Relaxed structures from a DFT study of interstitial H at the coincidence interface of NiAl(110) with Ru(0001)

They can include metastable forms and reference structures, such as a clean host or a free molecule. Learned potentials proposed many of the starting structures, and made any amorphous part.

A periodic cell (Al56HNi56Ru60), relaxed in r2SCAN with the first 31 atoms held:
173
Lattice="0 8.0993 0 -11.4542 -4.0497 0 -1.27 0 22.9982" pbc="T T T"
Ru -9.828 -2.694 18.972
Ru -12.131 -1.323 18.952
Ru -7.493 -1.332 18.971
Ru -9.79 0.001 18.965
Ru -5.289 0.001 19.039
Ru -12.131 1.324 18.952
Ru -7.493 1.334 18.971
Ru -2.93 1.272 18.964
Ru -9.828 2.695 18.972
Ru -5.188 2.766 18.962
Ru -12.036 4.05 19.011
Ru -7.566 4.05 18.987
Ru -5.188 5.334 18.962
Ru -2.93 6.829 18.964
Ru -2.924 4.05 19.089
Al -11.429 -2.161 21.174
Al -8.602 -2.043 21.175
Ni -7.287 0.001 21.225
Ni -4.118 0.001 21.246
Ni -1.669 0.001 21.24
Al -5.777 1.871 21.181
Al -8.602 2.044 21.175
Al -11.429 2.162 21.174
Al -2.874 2.252 21.186
Ni -9.928 4.05 21.223
Ni -4.55 4.05 21.21
Ni -1.196 4.05 21.193
Al -2.874 5.849 21.186
Al -5.777 6.229 21.181
Ni -10.062 0.001 21.402
Ni -7.091 4.05 21.38
Ni -8.771 -2.053 0.234
Ni -5.891 -2.013 0.236
Al -4.448 -0.006 0.216
Ni -8.771 2.042 0.234
Ni -5.893 2.001 0.237
Ni -3.032 2.028 0.206
Ni -0.18 2.03 0.204
Al -10.224 4.043 0.199
Al -1.605 4.044 0.217
Ni -3.033 6.06 0.207
Ni -0.178 6.058 0.203
Al -10.21 -0.007 0.3
Al -7.33 -0.008 0.278
Al -1.611 -0.007 0.301
Al -7.321 4.044 0.26
Al -4.453 4.042 0.312
Ni -8.775 4.035 2.246
Al -10.204 -2.044 2.263
Al -7.331 -2.04 2.271
Ni -8.766 -0.016 2.288
Ni -5.887 -0.015 2.261
Ni -3.044 -0.016 2.28
Ni -0.17 -0.016 2.271
Al -10.203 2.014 2.264
Al -7.332 2.01 2.271
Al -4.462 2.006 2.27
Al -1.606 2.011 2.263
Ni -5.899 4.033 2.288
Ni -3.022 4.034 2.284
Ni -0.189 4.035 2.28
Al -4.462 6.062 2.27
Al -1.607 6.058 2.262
Ni -11.63 -2.049 4.296
Ni -8.768 -2.044 4.292
Al -10.202 -0.024 4.297
Al -7.322 -0.024 4.297
Al -4.475 -0.024 4.302
Al -1.605 -0.024 4.294
Ni -11.631 2.001 4.294
Ni -8.766 1.996 4.291
Ni -5.9 2.008 4.3
Ni -3.036 1.998 4.301
Al -10.194 4.026 4.287
Al -7.344 4.026 4.293
Al -4.461 4.026 4.302
Al -1.608 4.026 4.302
Ni -5.899 6.045 4.298
Ni -3.036 6.053 4.301
Al -10.202 -2.059 6.327
Al -7.341 -2.055 6.318
Ni -11.637 -0.032 6.314
Ni -8.763 -0.032 6.309
Ni -5.902 -0.031 6.348
Ni -3.04 -0.033 6.312
Al -10.199 1.995 6.321
Al -7.338 1.991 6.322
Al -4.466 1.989 6.33
Al -1.602 1.994 6.332
Ni -11.617 4.016 6.307
Ni -8.782 4.018 6.319
Ni -5.902 4.018 6.308
Ni -3.026 4.017 6.332
Al -4.463 6.046 6.331
Al -1.604 6.039 6.332
Al -10.203 -0.041 8.285
Al -1.59 -0.041 8.281
Al -7.351 4.009 8.299
Al -4.465 4.007 8.31
Ni -5.916 6.051 8.343
Ni -11.63 -2.06 8.395
Ni -8.773 -2.08 8.372
Al -7.354 -0.039 8.359
Al -4.454 -0.042 8.368
Ni -11.613 1.98 8.378
Ni -8.778 2.001 8.366
Ni -5.906 1.962 8.36
Ni -3.028 2.001 8.381
Al -10.212 4.017 8.377
Al -1.594 4.009 8.377
Ni -3.028 6.015 8.396
Ni -5.925 3.968 10.181
Ni -8.883 -0.049 10.267
Ni -2.897 -0.044 10.251
Al -10.169 -2.248 10.418
Al -7.311 -2.001 10.419
Ni -11.367 -0.039 10.382
Ni -5.926 -0.036 10.369
Al -7.332 1.909 10.425
Al -4.494 1.899 10.425
Al -10.16 2.184 10.406
Al -1.626 2.202 10.411
Ni -11.851 4.029 10.37
Ni -8.598 4.02 10.383
Ni -3.244 4.025 10.402
Al -1.564 5.808 10.386
Al -4.56 6.076 10.395
H -2.865 6.936 11.631
Ru -1.401 4.048 12.522
Ru -10.491 4.054 12.536
Ru -10.56 -1.271 12.638
Ru -5.952 -1.345 12.632
Ru -8.178 0.011 12.607
Ru -3.74 0.063 12.624
Ru -10.564 1.276 12.638
Ru -5.952 1.367 12.629
Ru -8.278 2.738 12.633
Ru -3.631 2.725 12.645
Ru -5.951 4.076 12.634
Ru -8.275 5.376 12.633
Ru -3.645 5.378 12.645
Ru -1.334 6.808 12.625
Ru -1.356 1.303 12.657
Ru -9.8 -2.69 14.737
Ru -12.088 -1.346 14.72
Ru -7.502 -1.347 14.741
Ru -9.763 0.005 14.728
Ru -12.093 1.355 14.715
Ru -7.5 1.36 14.745
Ru -2.917 1.354 14.729
Ru -9.802 2.698 14.736
Ru -5.206 2.721 14.73
Ru -7.501 4.056 14.715
Ru -5.203 5.401 14.738
Ru -2.918 6.766 14.73
Ru -5.232 0.01 14.755
Ru -12.064 4.054 14.784
Ru -2.921 4.055 14.781
Ru -3.705 0.005 16.838
Ru -10.534 4.052 16.843
Ru -1.39 4.054 16.817
Ru -5.963 -1.354 16.865
Ru -10.555 -1.337 16.873
Ru -8.254 0.002 16.877
Ru -10.557 1.34 16.875
Ru -1.384 1.345 16.886
Ru -5.962 1.361 16.863
Ru -8.265 2.705 16.863
Ru -3.668 2.701 16.88
Ru -5.992 4.053 16.885
Ru -8.265 5.399 16.865
Ru -3.667 5.407 16.881
Ru -1.385 6.759 16.882

A periodic cell (Al56HNi56Ru60), relaxed in r2SCAN with the first 31 atoms held:
173
Lattice="0 8.0993 0 -11.4542 -4.0497 0 -1.27 0 22.9982" pbc="T T T"
Ru -9.828 -2.694 18.972
Ru -12.131 -1.323 18.952
Ru -7.493 -1.332 18.971
Ru -9.79 0.001 18.965
Ru -5.289 0.001 19.039
Ru -12.131 1.324 18.952
Ru -7.493 1.334 18.971
Ru -2.93 1.272 18.964
Ru -9.828 2.695 18.972
Ru -5.188 2.766 18.962
Ru -12.036 4.05 19.011
Ru -7.566 4.05 18.987
Ru -5.188 5.334 18.962
Ru -2.93 6.829 18.964
Ru -2.924 4.05 19.089
Al -11.429 -2.161 21.174
Al -8.602 -2.043 21.175
Ni -7.287 0.001 21.225
Ni -4.118 0.001 21.246
Ni -1.669 0.001 21.24
Al -5.777 1.871 21.181
Al -8.602 2.044 21.175
Al -11.429 2.162 21.174
Al -2.874 2.252 21.186
Ni -9.928 4.05 21.223
Ni -4.55 4.05 21.21
Ni -1.196 4.05 21.193
Al -2.874 5.849 21.186
Al -5.777 6.229 21.181
Ni -10.062 0.001 21.402
Ni -7.091 4.05 21.38
Ni -8.769 -2.046 0.234
Ni -5.889 -2.005 0.236
Al -4.445 0.001 0.216
Ni -8.767 2.048 0.234
Ni -5.889 2.008 0.236
Ni -3.03 2.036 0.206
Ni -0.174 2.037 0.204
Al -10.22 4.05 0.2
Al -1.602 4.05 0.217
Ni -3.028 6.067 0.207
Ni -0.176 6.066 0.203
Al -10.206 0.003 0.3
Al -7.327 0.001 0.278
Al -1.607 0.002 0.301
Al -7.318 4.052 0.26
Al -4.45 4.052 0.312
Ni -8.769 4.052 2.248
Al -10.197 -2.028 2.264
Al -7.327 -2.024 2.271
Ni -8.76 0.002 2.286
Ni -5.882 0.002 2.261
Ni -3.038 0.002 2.28
Ni -0.163 0.002 2.271
Al -10.197 2.031 2.263
Al -7.326 2.027 2.271
Al -4.457 2.023 2.269
Al -1.6 2.027 2.261
Ni -5.895 4.051 2.289
Ni -3.016 4.051 2.281
Ni -0.182 4.051 2.277
Al -4.456 6.079 2.269
Al -1.6 6.075 2.261
Ni -11.621 -2.027 4.295
Ni -8.759 -2.018 4.294
Al -10.196 0 4.293
Al -7.313 0 4.297
Al -4.466 0 4.3
Al -1.595 0 4.292
Ni -11.621 2.027 4.295
Ni -8.759 2.018 4.294
Ni -5.892 2.031 4.299
Ni -3.027 2.023 4.298
Al -10.184 4.05 4.29
Al -7.337 4.05 4.295
Al -4.454 4.05 4.298
Al -1.598 4.05 4.296
Ni -5.892 6.069 4.298
Ni -3.027 6.077 4.298
Al -10.191 -2.03 6.329
Al -7.327 -2.024 6.325
Ni -11.631 -0.001 6.308
Ni -8.758 -0.002 6.299
Ni -5.884 -0.002 6.343
Ni -3.025 -0.002 6.31
Al -10.191 2.027 6.328
Al -7.327 2.021 6.325
Al -4.453 2.02 6.327
Al -1.592 2.025 6.329
Ni -11.609 4.048 6.308
Ni -8.769 4.048 6.326
Ni -5.891 4.048 6.305
Ni -3.013 4.048 6.32
Al -4.453 6.077 6.327
Al -1.592 6.071 6.329
Al -10.206 -0.002 8.273
Al -7.347 -0.002 8.332
Al -1.582 -0.002 8.288
Al -7.328 4.048 8.303
Al -4.444 4.047 8.298
Ni -11.625 -2.025 8.39
Ni -8.76 -2.04 8.378
Al -4.414 -0.001 8.37
Ni -11.623 2.022 8.392
Ni -8.761 2.037 8.377
Ni -5.883 1.991 8.36
Ni -3.013 2.04 8.383
Al -10.202 4.049 8.377
Al -1.586 4.049 8.379
Ni -5.881 6.105 8.359
Ni -3.015 6.056 8.381
Ni -5.869 4.046 10.175
Ni -8.921 -0.001 10.251
Ni -5.885 -0.001 10.333
Ni -2.832 0 10.321
Al -10.161 -2.211 10.413
Al -7.281 -2.018 10.406
Ni -11.389 0.002 10.378
Al -4.477 1.929 10.423
Al -7.285 2.014 10.408
Al -10.159 2.212 10.413
Al -1.607 2.237 10.413
Ni -8.601 4.05 10.382
Ni -3.235 4.049 10.4
Ni -11.829 4.051 10.37
Al -1.609 5.864 10.412
Al -4.477 6.168 10.424
H -7.486 -0.006 10.98
Ru -10.492 4.053 12.539
Ru -1.403 4.054 12.523
Ru -5.942 -1.358 12.629
Ru -10.569 -1.267 12.639
Ru -3.729 0.007 12.612
Ru -10.569 1.276 12.639
Ru -1.372 1.286 12.642
Ru -5.943 1.366 12.631
Ru -8.277 2.736 12.631
Ru -3.63 2.717 12.641
Ru -5.958 4.057 12.626
Ru -8.278 5.373 12.63
Ru -3.631 5.389 12.644
Ru -1.372 6.822 12.639
Ru -8.211 0.006 12.675
Ru -9.805 -2.691 14.737
Ru -7.5 -1.356 14.749
Ru -12.097 -1.348 14.717
Ru -9.78 0.004 14.748
Ru -2.925 1.344 14.723
Ru -12.097 1.355 14.717
Ru -9.806 2.697 14.737
Ru -5.208 2.715 14.724
Ru -7.505 4.055 14.713
Ru -5.208 5.393 14.727
Ru -2.925 6.763 14.721
Ru -5.234 0.004 14.756
Ru -7.499 1.364 14.751
Ru -12.065 4.052 14.776
Ru -2.924 4.051 14.776
Ru -3.707 0.001 16.837
Ru -10.538 4.05 16.844
Ru -1.394 4.052 16.817
Ru -5.964 -1.358 16.864
Ru -10.56 -1.34 16.875
Ru -8.254 0 16.881
Ru -10.56 1.342 16.877
Ru -1.387 1.344 16.882
Ru -5.962 1.36 16.865
Ru -8.267 2.705 16.865
Ru -3.67 2.699 16.877
Ru -5.992 4.05 16.884
Ru -8.266 5.396 16.867
Ru -3.669 5.403 16.877
Ru -1.388 6.758 16.881

A periodic cell (Al56HNi56Ru60), relaxed in r2SCAN with the first 31 atoms held:
173
Lattice="0 8.0993 0 -11.4542 -4.0497 0 -1.27 0 22.9982" pbc="T T T"
Ru -9.828 -2.694 18.972
Ru -12.131 -1.323 18.952
Ru -7.493 -1.332 18.971
Ru -9.79 0.001 18.965
Ru -5.289 0.001 19.039
Ru -12.131 1.324 18.952
Ru -7.493 1.334 18.971
Ru -2.93 1.272 18.964
Ru -9.828 2.695 18.972
Ru -5.188 2.766 18.962
Ru -12.036 4.05 19.011
Ru -7.566 4.05 18.987
Ru -5.188 5.334 18.962
Ru -2.93 6.829 18.964
Ru -2.924 4.05 19.089
Al -11.429 -2.161 21.174
Al -8.602 -2.043 21.175
Ni -7.287 0.001 21.225
Ni -4.118 0.001 21.246
Ni -1.669 0.001 21.24
Al -5.777 1.871 21.181
Al -8.602 2.044 21.175
Al -11.429 2.162 21.174
Al -2.874 2.252 21.186
Ni -9.928 4.05 21.223
Ni -4.55 4.05 21.21
Ni -1.196 4.05 21.193
Al -2.874 5.849 21.186
Al -5.777 6.229 21.181
Ni -10.062 0.001 21.402
Ni -7.091 4.05 21.38
Ni -8.773 -2.046 0.234
Ni -5.893 -2.005 0.236
Al -4.449 0.001 0.217
Ni -8.771 2.049 0.234
Ni -5.893 2.008 0.236
Ni -3.034 2.036 0.205
Ni -0.179 2.037 0.204
Al -10.225 4.05 0.199
Al -1.607 4.05 0.217
Ni -3.032 6.067 0.206
Ni -0.181 6.066 0.204
Al -10.211 0.003 0.3
Al -7.331 0.001 0.278
Al -1.612 0.003 0.301
Al -7.321 4.052 0.26
Al -4.454 4.052 0.312
Ni -8.776 4.052 2.246
Al -10.205 -2.027 2.263
Al -7.333 -2.024 2.271
Ni -8.768 0.002 2.287
Ni -5.888 0.002 2.262
Ni -3.046 0.002 2.28
Ni -0.172 0.002 2.271
Al -10.205 2.031 2.264
Al -7.333 2.027 2.271
Al -4.464 2.023 2.27
Al -1.608 2.028 2.262
Ni -5.901 4.051 2.288
Ni -3.024 4.051 2.284
Ni -0.191 4.051 2.279
Al -4.463 6.079 2.269
Al -1.609 6.075 2.262
Ni -11.634 -2.025 4.295
Ni -8.77 -2.019 4.293
Al -10.206 0 4.295
Al -7.325 0 4.297
Al -4.477 0 4.302
Al -1.607 0 4.293
Ni -11.634 2.025 4.295
Ni -8.77 2.02 4.292
Ni -5.902 2.031 4.3
Ni -3.038 2.023 4.301
Al -10.196 4.05 4.286
Al -7.346 4.05 4.292
Al -4.463 4.05 4.3
Al -1.611 4.05 4.301
Ni -5.901 6.07 4.298
Ni -3.038 6.078 4.301
Al -10.206 -2.028 6.325
Al -7.34 -2.024 6.321
Ni -11.645 -0.001 6.313
Ni -8.77 -0.001 6.304
Ni -5.903 -0.001 6.346
Ni -3.038 -0.001 6.309
Al -10.206 2.026 6.324
Al -7.34 2.022 6.321
Al -4.467 2.02 6.332
Al -1.608 2.027 6.335
Ni -11.623 4.048 6.306
Ni -8.785 4.049 6.317
Ni -5.901 4.049 6.305
Ni -3.031 4.048 6.329
Al -4.467 6.078 6.332
Al -1.608 6.071 6.335
Al -10.213 -0.002 8.283
Al -7.371 -0.001 8.347
Al -1.59 -0.002 8.284
Al -7.354 4.049 8.292
Al -4.471 4.047 8.309
Ni -11.632 -2.02 8.389
Ni -8.778 -2.042 8.366
Al -4.44 0 8.365
Ni -11.629 2.017 8.39
Ni -8.779 2.039 8.365
Ni -5.91 1.99 8.361
Ni -3.034 2.037 8.397
Al -10.214 4.05 8.371
Al -1.602 4.05 8.382
Ni -5.907 6.107 8.361
Ni -3.038 6.06 8.396
Ni -5.944 4.047 10.174
Ni -8.9 -0.001 10.265
Ni -5.983 0 10.347
Ni -2.791 0.002 10.326
Al -10.167 -2.204 10.408
Al -7.332 -1.96 10.422
Ni -11.385 0.003 10.38
Al -7.335 1.959 10.423
Al -4.532 1.995 10.41
Al -10.166 2.207 10.408
Al -1.613 2.243 10.415
Ni -3.245 4.05 10.405
Ni -11.811 4.051 10.363
Ni -8.614 4.051 10.378
Al -1.616 5.86 10.413
Al -4.533 6.102 10.412
H -4.289 0 10.907
Ru -10.495 4.053 12.545
Ru -1.405 4.055 12.521
Ru -5.951 -1.354 12.627
Ru -10.563 -1.269 12.636
Ru -8.178 0.005 12.604
Ru -10.564 1.277 12.637
Ru -1.368 1.287 12.643
Ru -5.952 1.361 12.627
Ru -8.279 2.737 12.633
Ru -3.629 2.714 12.644
Ru -5.948 4.056 12.629
Ru -8.28 5.371 12.633
Ru -3.629 5.392 12.646
Ru -1.367 6.819 12.64
Ru -3.7 0.006 12.674
Ru -9.801 -2.69 14.736
Ru -12.089 -1.347 14.717
Ru -7.5 -1.35 14.738
Ru -9.762 0.004 14.727
Ru -12.089 1.353 14.716
Ru -7.499 1.356 14.741
Ru -2.916 1.353 14.739
Ru -9.802 2.696 14.735
Ru -5.202 2.716 14.73
Ru -7.498 4.055 14.715
Ru -5.202 5.391 14.733
Ru -2.916 6.754 14.736
Ru -5.235 0.004 14.753
Ru -12.063 4.052 14.778
Ru -2.921 4.051 14.778
Ru -3.706 0.001 16.84
Ru -10.534 4.051 16.843
Ru -1.39 4.053 16.817
Ru -5.963 -1.357 16.862
Ru -10.556 -1.338 16.872
Ru -8.253 0 16.876
Ru -10.556 1.339 16.874
Ru -1.382 1.345 16.885
Ru -5.962 1.36 16.863
Ru -8.265 2.703 16.863
Ru -3.668 2.7 16.881
Ru -5.992 4.05 16.888
Ru -8.265 5.398 16.865
Ru -3.667 5.403 16.88
Ru -1.383 6.756 16.884

A periodic cell (Al56HNi56Ru60), relaxed in r2SCAN with the first 31 atoms held:
173
Lattice="0 8.0993 0 -11.4542 -4.0497 0 -1.27 0 22.9982" pbc="T T T"
Ru -9.828 -2.694 18.972
Ru -12.131 -1.323 18.952
Ru -7.493 -1.332 18.971
Ru -9.79 0.001 18.965
Ru -5.289 0.001 19.039
Ru -12.131 1.324 18.952
Ru -7.493 1.334 18.971
Ru -2.93 1.272 18.964
Ru -9.828 2.695 18.972
Ru -5.188 2.766 18.962
Ru -12.036 4.05 19.011
Ru -7.566 4.05 18.987
Ru -5.188 5.334 18.962
Ru -2.93 6.829 18.964
Ru -2.924 4.05 19.089
Al -11.429 -2.161 21.174
Al -8.602 -2.043 21.175
Ni -7.287 0.001 21.225
Ni -4.118 0.001 21.246
Ni -1.669 0.001 21.24
Al -5.777 1.871 21.181
Al -8.602 2.044 21.175
Al -11.429 2.162 21.174
Al -2.874 2.252 21.186
Ni -9.928 4.05 21.223
Ni -4.55 4.05 21.21
Ni -1.196 4.05 21.193
Al -2.874 5.849 21.186
Al -5.777 6.229 21.181
Ni -10.062 0.001 21.402
Ni -7.091 4.05 21.38
Ni -8.766 -2.045 0.234
Ni -5.887 -2.005 0.236
Al -4.443 0.001 0.216
Ni -8.765 2.049 0.234
Ni -5.887 2.009 0.236
Ni -3.028 2.036 0.205
Ni -0.172 2.038 0.203
Al -10.217 4.05 0.199
Al -1.6 4.051 0.217
Ni -3.026 6.068 0.207
Ni -0.174 6.066 0.203
Al -10.204 0.003 0.3
Al -7.326 0.001 0.277
Al -1.605 0.003 0.301
Al -7.316 4.052 0.26
Al -4.448 4.052 0.312
Ni -8.764 4.052 2.248
Al -10.192 -2.027 2.263
Al -7.323 -2.023 2.271
Ni -8.756 0.003 2.286
Ni -5.878 0.002 2.259
Ni -3.034 0.003 2.277
Ni -0.158 0.002 2.269
Al -10.192 2.031 2.263
Al -7.322 2.028 2.271
Al -4.453 2.024 2.269
Al -1.596 2.028 2.26
Ni -5.891 4.052 2.29
Ni -3.012 4.052 2.282
Ni -0.178 4.052 2.277
Al -4.452 6.08 2.269
Al -1.596 6.076 2.26
Ni -11.614 -2.024 4.292
Ni -8.753 -2.018 4.294
Al -10.189 0.001 4.295
Al -7.309 0.001 4.296
Al -4.46 0.001 4.298
Al -1.587 0.001 4.289
Ni -11.614 2.027 4.292
Ni -8.753 2.02 4.293
Ni -5.887 2.032 4.299
Ni -3.02 2.024 4.297
Al -10.178 4.051 4.289
Al -7.331 4.051 4.297
Al -4.448 4.051 4.3
Al -1.592 4.051 4.297
Ni -5.887 6.07 4.298
Ni -3.02 6.078 4.297
Al -10.186 -2.028 6.326
Al -7.32 -2.024 6.323
Ni -11.621 0 6.311
Ni -8.75 -0.001 6.306
Ni -5.881 0 6.337
Ni -3.011 0 6.302
Al -10.185 2.028 6.326
Al -7.32 2.023 6.323
Al -4.444 2.022 6.324
Al -1.581 2.027 6.328
Ni -11.601 4.049 6.309
Ni -8.765 4.05 6.328
Ni -5.882 4.05 6.311
Ni -3.003 4.049 6.324
Al -4.443 6.077 6.323
Al -1.582 6.072 6.327
Al -10.194 -0.001 8.285
Al -7.339 -0.001 8.341
Al -4.394 0.001 8.343
Al -1.573 -0.001 8.289
Al -7.321 4.049 8.304
Al -4.437 4.048 8.305
Ni -11.612 -2.022 8.393
Ni -8.761 -2.042 8.369
Ni -11.609 2.02 8.395
Ni -8.762 2.041 8.368
Ni -5.874 1.998 8.351
Ni -2.996 2.045 8.377
Al -10.197 4.05 8.381
Al -1.573 4.05 8.382
Ni -5.871 6.1 8.351
Ni -2.998 6.052 8.376
Ni -8.869 -0.002 10.246
Ni -5.878 4.047 10.184
Ni -5.852 -0.001 10.264
Ni -2.848 0.001 10.314
Al -10.146 -2.207 10.416
Al -7.289 -1.982 10.401
Ni -11.37 0.003 10.386
Al -4.467 1.943 10.41
Al -7.293 1.98 10.402
Al -10.145 2.209 10.416
Al -1.594 2.238 10.414
Ni -3.222 4.05 10.401
Ni -11.833 4.052 10.374
Ni -8.589 4.05 10.378
Al -1.597 5.865 10.412
Al -4.467 6.156 10.412
H -6.688 -0.001 11.7
Ru -10.499 4.053 12.539
Ru -1.405 4.055 12.527
Ru -5.933 -1.385 12.615
Ru -10.579 -1.271 12.642
Ru -3.718 0.007 12.621
Ru -10.578 1.28 12.643
Ru -1.381 1.285 12.645
Ru -5.934 1.392 12.617
Ru -8.287 2.736 12.624
Ru -3.634 2.717 12.643
Ru -5.965 4.057 12.639
Ru -8.288 5.374 12.623
Ru -3.634 5.389 12.646
Ru -1.381 6.823 12.642
Ru -8.269 0.008 12.653
Ru -9.807 -2.693 14.736
Ru -12.101 -1.349 14.721
Ru -7.505 -1.35 14.743
Ru -9.781 0.004 14.748
Ru -2.929 1.345 14.727
Ru -12.101 1.356 14.721
Ru -7.504 1.358 14.746
Ru -9.808 2.699 14.736
Ru -5.21 2.716 14.731
Ru -7.51 4.055 14.713
Ru -5.21 5.392 14.734
Ru -2.929 6.762 14.726
Ru -5.235 0.004 14.752
Ru -12.068 4.052 14.775
Ru -2.926 4.051 14.777
Ru -3.71 0.002 16.837
Ru -10.539 4.051 16.844
Ru -1.396 4.053 16.818
Ru -5.966 -1.357 16.864
Ru -10.562 -1.34 16.874
Ru -8.257 0 16.881
Ru -10.562 1.341 16.876
Ru -1.389 1.344 16.883
Ru -5.964 1.36 16.864
Ru -8.269 2.705 16.862
Ru -3.671 2.699 16.879
Ru -5.994 4.05 16.887
Ru -8.268 5.397 16.865
Ru -3.671 5.403 16.879
Ru -1.389 6.758 16.882

A periodic cell (Al56HNi56Ru60), relaxed in r2SCAN with the first 31 atoms held:
173
Lattice="0 8.0993 0 -11.4542 -4.0497 0 -1.27 0 22.9982" pbc="T T T"
Ru -9.828 -2.694 18.972
Ru -12.131 -1.323 18.952
Ru -7.493 -1.332 18.971
Ru -9.79 0.001 18.965
Ru -5.289 0.001 19.039
Ru -12.131 1.324 18.952
Ru -7.493 1.334 18.971
Ru -2.93 1.272 18.964
Ru -9.828 2.695 18.972
Ru -5.188 2.766 18.962
Ru -12.036 4.05 19.011
Ru -7.566 4.05 18.987
Ru -5.188 5.334 18.962
Ru -2.93 6.829 18.964
Ru -2.924 4.05 19.089
Al -11.429 -2.161 21.174
Al -8.602 -2.043 21.175
Ni -7.287 0.001 21.225
Ni -4.118 0.001 21.246
Ni -1.669 0.001 21.24
Al -5.777 1.871 21.181
Al -8.602 2.044 21.175
Al -11.429 2.162 21.174
Al -2.874 2.252 21.186
Ni -9.928 4.05 21.223
Ni -4.55 4.05 21.21
Ni -1.196 4.05 21.193
Al -2.874 5.849 21.186
Al -5.777 6.229 21.181
Ni -10.062 0.001 21.402
Ni -7.091 4.05 21.38
Ni -8.776 -2.047 0.234
Ni -5.897 -2.006 0.236
Al -4.453 0 0.216
Ni -8.774 2.048 0.234
Ni -5.897 2.008 0.236
Ni -3.038 2.035 0.205
Ni -0.183 2.036 0.203
Al -10.228 4.049 0.199
Al -1.611 4.05 0.216
Ni -3.037 6.066 0.206
Ni -0.184 6.065 0.203
Al -10.215 0.002 0.299
Al -7.334 0 0.278
Al -1.616 0.002 0.3
Al -7.325 4.051 0.26
Al -4.458 4.051 0.313
Ni -8.783 4.05 2.247
Al -10.213 -2.029 2.262
Al -7.34 -2.025 2.271
Ni -8.775 0.001 2.284
Ni -5.895 0 2.259
Ni -3.053 0 2.278
Ni -0.18 0 2.27
Al -10.213 2.029 2.261
Al -7.34 2.026 2.271
Al -4.471 2.022 2.27
Al -1.616 2.026 2.26
Ni -3.032 4.05 2.283
Ni -5.908 4.05 2.289
Ni -0.2 4.05 2.275
Al -4.471 6.078 2.269
Al -1.617 6.074 2.26
Ni -11.646 -2.028 4.291
Ni -8.782 -2.021 4.29
Al -10.221 -0.002 4.289
Al -7.335 -0.001 4.294
Al -4.486 -0.001 4.3
Al -1.619 -0.001 4.293
Ni -11.646 2.025 4.292
Ni -8.782 2.018 4.29
Ni -5.911 2.029 4.299
Ni -3.049 2.022 4.3
Al -10.208 4.048 4.286
Al -7.357 4.048 4.294
Al -4.474 4.048 4.302
Al -1.621 4.048 4.299
Ni -5.911 6.067 4.298
Ni -3.048 6.075 4.3
Al -10.223 -2.031 6.322
Al -7.357 -2.027 6.316
Ni -11.658 -0.003 6.313
Ni -8.794 -0.004 6.292
Ni -5.911 -0.003 6.339
Ni -3.053 -0.004 6.316
Al -10.223 2.025 6.322
Al -7.358 2.021 6.316
Al -4.48 2.018 6.33
Al -1.619 2.024 6.331
Ni -11.638 4.046 6.307
Ni -8.802 4.047 6.321
Ni -5.918 4.046 6.312
Ni -3.039 4.046 6.329
Al -4.48 6.075 6.33
Al -1.619 6.069 6.331
Al -10.228 -0.004 8.285
Al -7.406 -0.004 8.31
Al -1.609 -0.005 8.291
Ni -5.929 1.994 8.348
Al -7.369 4.046 8.3
Al -4.483 4.045 8.309
Ni -5.926 6.098 8.348
Ni -8.805 -2.05 8.361
Ni -11.652 -2.024 8.392
Al -4.454 -0.002 8.375
Ni -11.649 2.017 8.393
Ni -8.807 2.043 8.36
Ni -3.038 2.037 8.384
Al -10.237 4.048 8.375
Al -1.613 4.048 8.386
Ni -3.042 6.055 8.383
Ni -5.938 4.042 10.181
Ni -8.897 -0.004 10.264
Ni -6.032 -0.003 10.255
Ni -2.868 -0.002 10.313
Al -10.19 -2.211 10.409
Al -7.347 -1.975 10.409
Ni -11.391 0.001 10.384
Al -7.352 1.968 10.41
Al -4.526 1.95 10.4
Al -10.189 2.21 10.409
Al -1.638 2.238 10.418
Ni -11.853 4.05 10.374
Ni -8.63 4.049 10.382
Ni -3.267 4.048 10.402
Al -1.64 5.862 10.417
Al -4.527 6.143 10.402
H -5.216 0.008 11.71
Ru -10.494 4.053 12.54
Ru -1.4 4.055 12.523
Ru -5.959 -1.384 12.608
Ru -10.554 -1.268 12.638
Ru -8.19 0.005 12.619
Ru -10.555 1.275 12.639
Ru -1.357 1.293 12.648
Ru -5.96 1.393 12.608
Ru -8.275 2.738 12.636
Ru -3.622 2.71 12.637
Ru -5.945 4.058 12.635
Ru -8.277 5.369 12.635
Ru -3.621 5.395 12.641
Ru -1.358 6.815 12.645
Ru -3.642 0.005 12.669
Ru -9.799 -2.693 14.736
Ru -12.084 -1.345 14.719
Ru -7.496 -1.349 14.742
Ru -9.758 0.004 14.732
Ru -5.224 0.004 14.749
Ru -12.084 1.351 14.718
Ru -7.494 1.356 14.745
Ru -2.912 1.354 14.739
Ru -9.8 2.698 14.736
Ru -5.199 2.717 14.726
Ru -7.496 4.054 14.719
Ru -5.2 5.391 14.731
Ru -2.912 6.753 14.738
Ru -12.058 4.052 14.784
Ru -2.918 4.051 14.774
Ru -3.704 0.001 16.841
Ru -10.531 4.051 16.845
Ru -1.389 4.053 16.816
Ru -5.96 -1.355 16.861
Ru -10.554 -1.338 16.874
Ru -8.25 0 16.879
Ru -10.554 1.339 16.876
Ru -1.381 1.346 16.886
Ru -5.958 1.358 16.861
Ru -8.263 2.703 16.863
Ru -3.666 2.7 16.881
Ru -5.988 4.05 16.887
Ru -8.263 5.398 16.865
Ru -3.665 5.402 16.88
Ru -1.381 6.756 16.885
